Relaxed surfaces of RbKTePdO5 (P21/m)

Miller indices refer to the conventional cell with roughly a = 6.0 Å, b = 7.7 Å, c = 11.8 Å, beta = 97.0°. A slab's termination, or an adsorbate's site, needn't be the most stable one. Unless it was free, the lattice is the bulk crystal's, which may come from another functional.

A (212) slab (20 K, 100 O, 20 Pd, 20 Rb and 20 Te atoms), relaxed in r2SCAN with the first 58 atoms held:
180
Lattice="13.881 0 0 -3.125 16.1756 0 0 0 27.5928" pbc="T T F"
O 6.118 10.484 11.624
O 2.3 14.572 11.701
O 7.615 2.354 11.789
O 12.272 4.216 11.879
O 10.772 6.484 12.049
Rb 8.692 8.303 12.008
O -0.919 10.65 12.068
O 0.588 2.515 12.234
O 9.144 14.705 12.155
Pd 4.197 10.455 12.348
Te 5.769 2.352 12.361
Te 12.618 2.505 12.805
Pd 11.065 10.577 12.818
O 3.918 2.342 12.931
O 6.118 6.328 13.011
O 2.3 10.382 13.098
O 4.49 14.548 13.117
Rb 6.57 12.73 13.158
O 6.115 0.641 13.287
O 10.772 2.503 13.376
Rb 8.731 4.757 13.501
O -0.919 6.461 13.465
O 9.144 10.548 13.541
K -0.533 12.858 13.54
Pd 4.197 6.785 13.572
O -2.537 14.686 13.57
Te 2.644 14.893 13.573
O 13.001 0.796 13.75
K 1.372 4.83 13.72
O 2.261 12.959 13.843
K 0.009 8.925 13.873
Pd 11.065 6.969 14.021
Te 9.493 15.037 14.02
O 0.793 15.244 14.023
K 1.914 0.897 14.053
O 6.118 3.206 14.052
O 2.3 7.293 14.128
Rb 6.531 8.998 14.092
O 4.49 11.251 14.217
O 9.147 13.113 14.306
Rb 8.692 1.024 14.435
O 12.962 3.372 14.495
O 7.647 15.381 14.476
O 9.144 7.427 14.582
O 11.344 11.413 14.662
Pd 4.197 3.177 14.775
Te 2.644 11.249 14.788
Pd 11.065 3.299 15.245
Te 9.493 11.402 15.232
O 0.793 11.239 15.359
O 2.993 15.225 15.438
O 2.3 3.104 15.525
O 4.49 7.27 15.544
Rb 6.57 5.452 15.585
O 2.99 9.539 15.714
O 7.647 11.401 15.804
O 9.837 15.358 15.892
O 9.144 3.27 15.968
Rb 6.983 10.745 6.822
O 4.844 13.105 6.961
K 4.078 6.915 7.608
Te 1.717 1.296 7.833
K 2.112 14.937 7.877
O 1.568 6.973 8.005
Rb 11.689 3.463 8.155
O 9.19 4.94 8.172
O 7.365 13.313 8.158
O -0.651 15.847 8.196
O 6.394 1.126 8.338
Pd 0.248 8.405 8.316
O 5.167 8.956 8.265
K 2.862 11.043 8.349
O -0.097 1.261 8.379
Te 5.583 13.222 8.642
O -1.614 8.98 8.669
K 4.832 3.12 8.798
Pd 7.498 5.26 8.822
Rb 9.884 7.613 8.946
O 0.586 12.99 8.859
Pd 0.255 6.022 9.101
O 5.445 11.408 9.065
Rb 8.659 15.545 9.095
Te -1.242 13.283 9.167
O 5.524 5.612 9.272
O 3.793 13.68 9.303
O 2.161 2.184 9.444
O 7.601 9.64 9.436
O -1.803 11.492 9.51
O 9.121 1.425 9.564
O 12.246 5.75 9.746
O 0.536 9.825 9.745
O 10.697 13.881 9.749
Pd 7.335 1.48 9.833
Te 5.8 9.581 9.897
Pd 0.254 1.899 10.347
Te -1.308 9.788 10.391
O 6.029 13.949 10.411
O 3.932 9.717 10.549
Rb 8.817 11.906 10.472
O 5.413 1.505 10.699
Rb 9.776 3.814 10.714
O 7.625 5.66 10.758
O 6.066 7.878 10.856
O 10.767 9.711 11
O -0.946 13.851 10.977
K 3.355 -0.001 11.103
O 12.294 1.679 11.073
O 0.561 5.762 11.111
Pd 4.182 14.213 11.13
K 2.654 4.025 11.158
Te 5.74 5.995 11.159
K 1.547 12.105 11.174
O -0.852 8.051 11.276
O 5.391 4.056 11.397
K 2.025 8.127 11.354
Te 12.596 6.121 11.613
O 3.9 6.304 11.614
Pd 11.059 14.334 11.586
Rb 9.937 0.053 11.768
Rb 5.325 13.701 15.825
O 11.362 7.45 15.978
Te 2.666 7.633 15.98
Pd 1.078 15.596 16.007
K -0.644 5.628 16.239
O 9.871 9.698 16.196
O 2.233 5.703 16.317
K -0.166 1.649 16.418
Te 9.522 7.76 16.433
K -1.273 9.729 16.435
O 0.82 7.993 16.481
O 2.968 12.076 16.52
K -1.974 13.755 16.49
Pd 7.955 15.717 16.463
O 4.495 4.044 16.593
O -0.798 16.078 16.615
O 9.196 5.877 16.736
O 7.637 8.094 16.835
Rb 5.486 9.94 16.879
O 9.849 12.249 16.894
O 11.33 4.038 17.044
Rb 6.445 1.848 17.121
Te 2.689 3.967 17.202
Pd 1.127 11.855 17.245
O 6.108 15.981 17.182
Te 9.462 4.174 17.696
O 0.845 3.929 17.848
O 3.016 8.004 17.846
Pd 7.927 12.274 17.76
O 1.44 16.049 17.844
O 6.141 12.329 18.029
O 3.184 2.263 18.082
O -0.78 11.571 18.149
O 7.661 4.114 18.157
O 11.469 0.075 18.289
O 9.738 8.142 18.321
Te 2.623 0.471 18.426
O 9.817 2.347 18.528
Pd 1.126 7.732 18.492
Rb 3.478 14.385 18.498
Rb 5.378 6.141 18.646
O 0.795 0.764 18.733
Pd 7.764 8.494 18.771
K 10.43 10.634 18.795
O 2.995 4.774 18.923
Te 9.679 0.532 18.951
K 12.4 2.711 19.244
O 1.478 12.494 19.214
O 10.095 4.798 19.328
Pd 1.133 5.349 19.276
O 8.868 12.629 19.255
O 7.897 0.442 19.435
O 6.072 8.814 19.421
Rb 3.573 10.292 19.437
O -1.093 14.082 19.397
O -0.187 6.782 19.587
K 10.025 14.993 19.716
Te -0.336 12.458 19.76
K 11.184 6.839 19.985
O 10.418 0.649 20.632
Rb 8.279 3.01 20.771

A (11-1) slab (12 K, 60 O, 12 Pd, 12 Rb and 12 Te atoms), relaxed in r2SCAN with the first 40 atoms held:
108
Lattice="9.7375 0 0 -2.9299 12.4258 0 0 0 29.353" pbc="T T F"
O 2.207 6.954 12.216
O 7.549 6.982 12.394
O -1.154 11.168 12.454
O 5.98 10.389 12.6
O 0.037 5.259 12.726
O 7.178 4.45 12.893
O 1.399 10.54 12.989
K 3.659 9.111 13.181
O 2.57 4.589 13.27
Rb 4.859 3.067 13.482
Te 0.295 12.038 13.506
Pd 5.176 12.029 13.516
Rb -0.154 2.634 13.813
Te 1.481 6.09 13.789
Pd 6.337 6.099 13.779
O 2.135 1.113 14.025
K -1.883 9.017 14.113
O 0.377 7.587 14.306
O 7.265 1.252 14.402
O 4.669 0.442 14.569
O 5.533 7.739 14.695
O 2.93 6.959 14.84
O 3.964 11.145 14.9
O -0.431 11.173 15.078
O 5.163 5.2 15.202
O 0.747 5.229 15.356
K 1.802 9.454 15.564
Pd 1.365 0.31 15.749
Te 6.244 0.324 15.755
Rb 3.011 3.114 15.947
Rb 7.74 4.013 15.852
Te 4.507 6.803 16.044
Pd -0.352 6.817 16.05
K 6.019 10.099 16.235
O 0.266 1.898 16.443
O 5.588 1.927 16.597
O -1.485 8.38 16.721
O 3.857 8.407 16.899
O 7.821 0.168 16.959
O 2.288 11.814 17.104
Rb 4.894 1.075 7.402
O 4.236 11.747 7.478
O 5.429 5.677 7.733
K 3.261 7.338 7.726
O -0.069 9.243 8.222
Rb 9.021 1.441 8.256
K 7.458 7.595 8.309
O 1.27 3.406 8.464
O 4.846 9.201 8.522
O 5.969 3.127 8.784
Te 4.09 10.797 9.05
Pd -0.895 10.612 9.08
Te 5.282 4.751 9.317
Pd 0.343 4.683 9.373
O 2.705 12.103 9.559
O 3.946 6.11 9.845
O -1.687 12.256 9.932
O 5.445 11.664 10.066
O -0.5 6.295 10.205
O 6.685 5.62 10.272
O -2.167 9.764 10.358
O 3.171 9.846 10.511
O 8.84 3.794 10.664
O 4.384 3.869 10.819
K 5.455 8.046 10.935
Rb 2.012 2.298 11.042
Rb 6.78 1.738 11.148
K 0.37 8.595 11.244
Pd 2.053 11.332 11.229
Te 7.031 11.377 11.313
Pd 3.272 5.376 11.523
Te 8.228 5.404 11.585
O 3.925 0.483 11.953
O 9.304 0.526 12.156
O 6.106 6.674 17.207
O 3.528 5.859 17.406
O -2.291 11.937 17.485
O -1.103 6.019 17.802
K -0.027 10.581 17.811
Te 9.272 0.996 17.971
Pd 4.509 1.023 18.106
Rb 1.142 4.487 18.137
Te 7.513 7.496 18.256
Pd 2.752 7.493 18.379
O 8.23 2.555 18.506
Rb 5.826 4.185 18.478
K 4.068 10.527 18.644
O 6.412 9.033 18.752
O 3.662 2.635 19.018
O 0.999 1.763 19.059
O -0.816 8.409 19.349
O 1.911 9.09 19.31
O 3.441 0.149 19.466
O 8.534 0.215 19.571
O 1.672 6.614 19.746
O 6.767 6.729 19.865
Pd 7.477 1.836 20.205
Te 2.456 1.856 20.301
Pd 5.605 8.319 20.421
K -2.073 10.905 20.413
Te 0.686 8.284 20.571
O 1.908 3.566 20.872
Rb -0.783 4.779 20.9
O 6.556 3.186 21.034
Rb 3.9 5.325 21.014
O 4.542 9.611 21.149
K 2.341 11.406 21.161
O 0.287 9.966 21.301

A (111) slab (12 K, 60 O, 12 Pd, 12 Rb and 12 Te atoms), relaxed in r2SCAN with the first 38 atoms held:
108
Lattice="9.7375 0 0 4.4548 13.1468 0 0 0 28.6088" pbc="T T F"
O 1.739 2.567 12.144
O 8.943 3.429 12.207
O 4.335 3.272 12.577
O 3.692 9.176 12.55
O 10.877 10 12.591
K 4.421 11.88 12.816
Te 3.314 1.668 12.927
Pd 8.173 1.662 12.913
O 6.296 9.844 12.978
Rb 6.654 4.682 13.095
Rb 1.93 5.224 13.151
O 2.288 0.063 13.269
Te 5.27 8.238 13.32
Pd 10.148 8.244 13.334
K 8.617 11.173 13.431
O 4.891 0.73 13.697
O 4.249 6.635 13.669
O 11.898 13.053 13.656
O 9.378 6.477 14.04
O 6.845 7.339 14.103
O 7.074 2.344 14.506
O 2.658 2.259 14.639
K 12.302 10.498 14.787
O 9.015 8.922 14.893
Rb 9.819 3.569 14.979
O 4.619 8.821 15.042
Pd 1.484 0.629 15.06
Te 6.341 0.643 15.058
Pd 3.407 7.229 15.445
Te 8.288 7.215 15.446
Rb 4.81 4.289 15.525
O 4.727 12.184 15.463
O 10.069 12.082 15.611
K 6.781 10.507 15.717
O 2.233 5.599 15.865
O 7.555 5.514 15.998
O 7.784 0.519 16.401
O 5.251 1.381 16.465
Rb 6.886 7.627 7.186
O 9.168 9.373 7.376
O 3.087 5.099 7.977
Rb 10.703 6.901 8.104
K 3.897 0.776 8.381
O 7.953 5.424 8.474
O 5.065 11.647 8.527
Te 7.166 3.727 8.682
O 9.753 11.79 8.749
K 8.135 0.058 8.817
Pd 2.228 3.716 8.793
Te 9.072 10.105 9.059
O 6.05 1.921 9.253
O 8.697 2.761 9.338
Pd 4.258 10.201 9.293
O 1.478 1.968 9.446
O 7.726 8.716 9.437
O 3.365 8.492 9.848
O 10.51 9.165 9.866
O 10.775 4.385 10.246
O 6.306 4.242 10.315
Rb 4.05 5.913 10.523
K 6.319 12.666 10.547
O 12.637 10.92 10.591
O 8.181 10.827 10.665
Pd 5.154 2.649 10.801
Te 10.05 2.665 10.821
Rb 8.605 6.41 11.007
Pd 6.979 9.305 11.139
O 3.94 1.068 11.209
Te 11.986 9.194 11.237
O 9.28 0.972 11.329
K 10.531 12.64 11.307
O 5.891 7.652 11.614
O 11.272 7.521 11.801
O 0.644 1.24 16.82
O 9.733 7.143 16.824
O 7.213 7.977 16.846
Te 13.799 12.819 17.145
O 12.349 7.809 17.241
K 10.424 9.774 17.196
Pd 8.994 12.759 17.19
Rb 2.897 2.611 17.508
Te 11.295 6.231 17.542
O 12.791 11.179 17.476
Pd 6.479 6.222 17.599
K 4.919 9.125 17.754
Rb 7.799 2.876 17.901
O 10.278 4.609 17.909
O 8.321 11.037 17.972
O 5.609 11.833 17.955
O 5.715 4.501 18.317
O 3.103 5.305 18.38
O 3.412 0.236 18.673
O 8.751 0.153 18.906
O 5.391 6.91 19.041
O 10.699 6.74 19.308
K 8.351 8.247 19.34
Pd 12.126 11.62 19.292
Te 7.014 11.703 19.253
Te 4.498 5.047 19.686
O 6.549 10.002 19.74
Pd 9.695 5.037 19.76
O 11.094 10.229 19.879
O 4 3.272 20.048
K 2.985 8.243 20.183
Rb 1.047 1.744 20.411
O 8.774 3.64 20.467
Rb 5.04 0.912 20.747
O 6.832 12.535 20.881
